Relaxed structures: I4/mcm CuAl2(101) on P42/mnm V8N(210)

5 cells of CuAl2(101) on 2 of V8N(210), with [010] along [001]; the film is strained by +1.1% and −1.4% in the plane and +0.2% along its normal. The learned potential PET-MAD placed the film on the substrate, for up to three pairs of terminations. DFT then relaxed up to 6 Å on each side of the interface, with the rest of the substrate held and the rest of the film rigid, and the same atoms of each slab alone.

The interface (70 Al, 35 Cu, 12 N and 96 V atoms), relaxed in r2SCAN+rVV10:
213
Lattice="-5.9077 0 0 -2.9538 -19.3925 0 0 0 38.4" pbc="T T F"
V -5.912 -10.348 7.346
V -2.958 -10.348 7.346
V -5.903 -0.585 7.355
V -2.95 -0.585 7.355
V -4.438 -7.777 7.803
V -1.484 -7.777 7.803
V -7.386 -18.029 8.035
V -4.433 -18.029 8.035
V -5.903 -12.962 8.084
V -2.949 -12.962 8.084
V -5.901 -3.37 8.262
V -2.947 -3.37 8.262
N -4.436 -9.609 8.366
N -1.482 -9.609 8.366
V -5.916 -16.089 8.497
V -2.962 -16.089 8.497
V -5.911 -6.223 8.913
V -2.957 -6.223 8.913
V -4.428 -1.426 9.062
V -1.474 -1.426 9.062
V -7.383 -11.432 9.173
V -4.429 -11.432 9.173
V -5.912 -9.174 9.725
V -2.958 -9.174 9.725
V -5.908 -18.823 9.876
V -2.954 -18.823 9.876
V -7.391 -14.156 9.929
V -4.437 -14.156 9.929
V -4.43 -4.325 9.943
V -1.476 -4.325 9.943
N -5.914 -15.524 10.305
N -2.96 -15.524 10.305
V -4.432 -7.225 10.738
V -1.478 -7.225 10.738
V -7.39 -16.822 10.8
V -4.437 -16.822 10.8
V -5.909 -12.188 10.975
V -2.955 -12.188 10.975
V -5.909 -2.39 10.989
V -2.955 -2.39 10.989
V -4.431 -0.121 11.732
V -1.477 -0.121 11.732
V -7.384 -10.204 11.787
V -4.43 -10.204 11.787
V -5.909 -5.408 11.77
V -2.955 -5.408 11.77
V -5.911 -14.921 12.152
V -2.957 -14.921 12.152
N -4.431 -1.947 12.321
N -1.477 -1.947 12.321
V -5.908 -8.336 12.412
V -2.954 -8.336 12.412
V -5.908 -17.851 12.811
V -2.954 -17.851 12.811
V -7.385 -13.018 12.841
V -4.431 -13.018 12.841
V -4.431 -3.766 12.91
V -1.477 -3.766 12.91
V -5.899 -1.502 13.617
V -2.945 -1.51 13.616
V -5.914 -11.079 13.691
V -2.958 -11.077 13.701
V -7.389 -16.016 13.846
V -4.42 -16.016 13.845
V -4.424 -6.425 13.805
V -1.47 -6.427 13.81
N -5.902 -7.737 14.227
N -2.948 -7.741 14.232
V -7.339 -18.889 14.647
V -4.37 -18.888 14.652
V -4.427 -9.05 14.68
V -1.465 -9.044 14.723
V -5.922 -14.011 14.834
V -2.96 -14.021 14.843
V -5.885 -4.394 14.787
V -2.952 -4.397 14.78
V -5.871 -17.058 15.588
V -7.411 -11.776 15.574
V -4.443 -11.753 15.57
V -4.382 -2.508 15.625
V -1.424 -2.49 15.6
V -2.907 -16.998 15.7
V -5.887 -7.099 16.041
V -2.958 -7.128 16.047
N -7.391 -13.627 16.177
N -4.47 -13.618 16.167
V -5.79 -0.621 16.275
V -2.855 -0.631 16.313
V -5.959 -10.066 16.642
V -1.458 -5.19 16.628
V -2.965 -10.061 16.707
V -4.565 -15.43 16.795
V -4.398 -5.191 16.753
V -7.228 -15.384 16.887
V -2.99 -13.17 17.412
V -5.924 -12.947 17.436
V -2.858 -3.41 17.442
V -7.23 -18.127 17.532
V -4.316 -18.134 17.538
V -1.398 -8.162 17.599
V -5.893 -3.391 17.574
V -4.51 -8.229 17.681
N -8.716 -19.326 18.141
N -5.748 -19.336 18.2
V -4.486 -10.897 18.317
V -1.264 -1.264 18.344
V -4.309 -1.276 18.5
V -7.591 -11.31 18.557
Al -2.971 -16.178 18.703
Al -2.858 -6.298 18.701
Al -5.955 -6.078 18.739
Al -4.885 -14.543 19.346
Al -7.449 -14.006 19.372
Cu -6.56 -16.441 19.475
Cu -6.189 -9.377 19.5
Al -2.864 -9.118 19.506
Cu -4.237 -4.475 19.459
Cu -8.4 -18.361 19.811
Cu -3.559 -12.66 19.837
Al -2.572 -2.785 19.896
Al -5.829 -18.788 20.079
Al -5.777 -11.775 20.301
Al -5.966 -2.996 20.267
Cu -1.194 -7.328 20.628
Al -4.54 -16.542 21.137
Al -2.16 -5.103 21.205
Al -4.812 -8.452 21.279
Cu -3.716 -10.824 21.386
Al -4.723 -0.855 21.369
Cu -6.524 -14.93 21.494
Cu -3.893 -18.868 21.649
Al -1.92 -12.605 21.563
Al -5.105 -5.674 21.563
Cu -3.94 -3.373 21.721
Al -7.666 -17.214 21.834
Al -1.603 -9.512 21.897
Al -4.531 -13.423 22.074
Al -1.76 -1.692 22.131
Al -2.937 -7.109 22.988
Al -5.876 -18.723 23.133
Al -2.674 -14.982 23.133
Al -5.726 -11.031 23.126
Al -5.85 -3.35 23.185
Cu -3.782 -17.238 23.45
Cu -3.776 -9.445 23.4
Cu -0.914 -5.662 23.37
Cu -6.652 -13.421 23.49
Cu -3.83 -1.753 23.5
Al -5.765 -15.749 23.77
Al -5.835 -7.917 23.814
Al -2.87 -4.129 23.837
Al -5.824 -0.185 23.837
Al -2.862 -11.764 23.862
Al -7.678 -17.249 24.993
Al -4.724 -13.371 24.993
Al -1.77 -9.492 24.993
Al -4.724 -5.614 24.993
Al -1.77 -1.735 24.993
Cu -3.789 -15.724 25.33
Cu -6.743 -11.845 25.33
Cu -3.789 -7.967 25.33
Cu -0.836 -4.088 25.33
Cu -3.789 -0.21 25.33
Al -4.73 -18.075 25.667
Al -7.684 -14.197 25.667
Al -4.73 -10.318 25.667
Al -1.776 -6.44 25.667
Al -4.73 -2.561 25.667
Al -5.803 -15.717 26.855
Al -2.849 -11.839 26.855
Al -5.803 -7.96 26.855
Al -2.849 -4.082 26.855
Al -5.803 -0.203 26.855
Cu -6.752 -18.067 27.183
Cu -3.798 -14.189 27.183
Cu -6.752 -10.31 27.183
Cu -3.798 -6.432 27.183
Cu -0.844 -2.554 27.183
Al -2.855 -16.55 27.545
Al -5.809 -12.671 27.545
Al -2.855 -8.793 27.545
Al -5.809 -4.914 27.545
Al -2.855 -1.036 27.545
Al -4.758 -18.093 28.71
Al -7.712 -14.215 28.71
Al -4.758 -10.336 28.71
Al -1.804 -6.458 28.71
Al -4.758 -2.579 28.71
Cu -6.726 -16.512 29.051
Cu -3.773 -12.633 29.051
Cu -6.726 -8.755 29.051
Cu -3.773 -4.876 29.051
Cu -0.819 -0.998 29.051
Al -7.702 -18.809 29.415
Al -4.748 -14.93 29.415
Al -1.794 -11.052 29.415
Al -4.748 -7.173 29.415
Al -1.794 -3.295 29.415
Al -2.774 -16.446 30.613
Al -5.728 -12.568 30.613
Al -2.774 -8.689 30.613
Al -5.728 -4.811 30.613
Al -2.774 -0.932 30.613
Cu -3.804 -18.76 30.986
Cu -6.758 -14.881 30.986
Cu -3.804 -11.003 30.986
Cu -6.758 -7.124 30.986
Cu -3.804 -3.246 30.986
Al -5.431 -16.968 31.174
Al -2.477 -13.089 31.174
Al -5.431 -9.211 31.174
Al -2.477 -5.332 31.174
Al -5.431 -1.454 31.174

The slab of P42/mnm V8N(210) alone (12 N and 96 V atoms), relaxed in r2SCAN+rVV10:
108
Lattice="-5.9077 0 0 -2.9538 -19.3925 0 0 0 24" pbc="T T F"
V -5.912 -10.348 6.542
V -2.958 -10.348 6.542
V -5.903 -0.585 6.552
V -2.95 -0.585 6.552
V -4.438 -7.777 7
V -1.484 -7.777 7
V -7.386 -18.029 7.231
V -4.433 -18.029 7.231
V -5.903 -12.962 7.28
V -2.949 -12.962 7.28
V -5.901 -3.37 7.458
V -2.947 -3.37 7.458
N -4.436 -9.609 7.562
N -1.482 -9.609 7.562
V -5.916 -16.089 7.693
V -2.962 -16.089 7.693
V -5.911 -6.223 8.11
V -2.957 -6.223 8.11
V -4.428 -1.426 8.259
V -1.474 -1.426 8.259
V -7.383 -11.432 8.37
V -4.429 -11.432 8.37
V -5.912 -9.174 8.921
V -2.958 -9.174 8.921
V -5.908 -18.823 9.072
V -2.954 -18.823 9.072
V -7.391 -14.156 9.126
V -4.437 -14.156 9.126
V -4.43 -4.325 9.14
V -1.476 -4.325 9.14
N -5.914 -15.524 9.502
N -2.96 -15.524 9.502
V -4.432 -7.225 9.934
V -1.478 -7.225 9.934
V -7.39 -16.822 9.996
V -4.437 -16.822 9.996
V -5.909 -12.188 10.172
V -2.955 -12.188 10.172
V -5.909 -2.39 10.186
V -2.955 -2.39 10.186
V -4.431 -0.121 10.929
V -1.477 -0.121 10.929
V -7.384 -10.204 10.983
V -4.43 -10.204 10.983
V -5.909 -5.408 10.966
V -2.955 -5.408 10.966
V -5.911 -14.921 11.348
V -2.957 -14.921 11.348
N -4.431 -1.947 11.517
N -1.477 -1.947 11.517
V -5.908 -8.336 11.608
V -2.954 -8.336 11.608
V -5.908 -17.851 12.008
V -2.954 -17.851 12.008
V -7.385 -13.018 12.037
V -4.431 -13.018 12.037
V -4.431 -3.766 12.107
V -1.477 -3.766 12.107
V -5.907 -1.509 12.801
V -2.954 -1.509 12.801
V -5.907 -11.078 12.863
V -2.953 -11.078 12.863
V -7.386 -16.014 13.036
V -4.432 -16.014 13.036
V -4.431 -6.41 13
V -1.477 -6.41 13
N -5.908 -7.716 13.426
N -2.954 -7.716 13.426
V -7.383 -18.884 13.834
V -4.429 -18.884 13.834
V -4.43 -9.029 13.874
V -1.477 -9.029 13.874
V -5.908 -4.401 14.01
V -2.954 -4.401 14.01
V -5.907 -14.055 14.05
V -2.954 -14.055 14.05
V -7.384 -11.815 14.716
V -4.431 -11.815 14.716
V -4.429 -2.504 14.784
V -1.476 -2.504 14.784
V -5.906 -17.005 14.878
V -2.953 -17.005 14.878
V -5.908 -7.11 15.254
V -2.954 -7.11 15.254
N -7.384 -13.676 15.426
N -4.431 -13.676 15.426
V -5.906 -0.596 15.493
V -2.952 -0.596 15.493
V -5.907 -10.065 15.776
V -2.954 -10.065 15.776
V -4.431 -5.118 15.975
V -1.477 -5.118 15.975
V -7.384 -15.45 16.091
V -4.431 -15.45 16.091
V -5.907 -12.885 16.536
V -2.954 -12.885 16.536
V -5.906 -3.328 16.724
V -2.953 -3.328 16.723
V -7.382 -18.192 16.751
V -4.428 -18.192 16.751
V -4.43 -8.266 16.773
V -1.476 -8.266 16.773
N -5.905 -19.314 17.432
N -2.951 -19.314 17.431
V -7.386 -10.983 17.447
V -4.432 -10.984 17.447
V -4.428 -1.304 17.416
V -1.474 -1.304 17.416
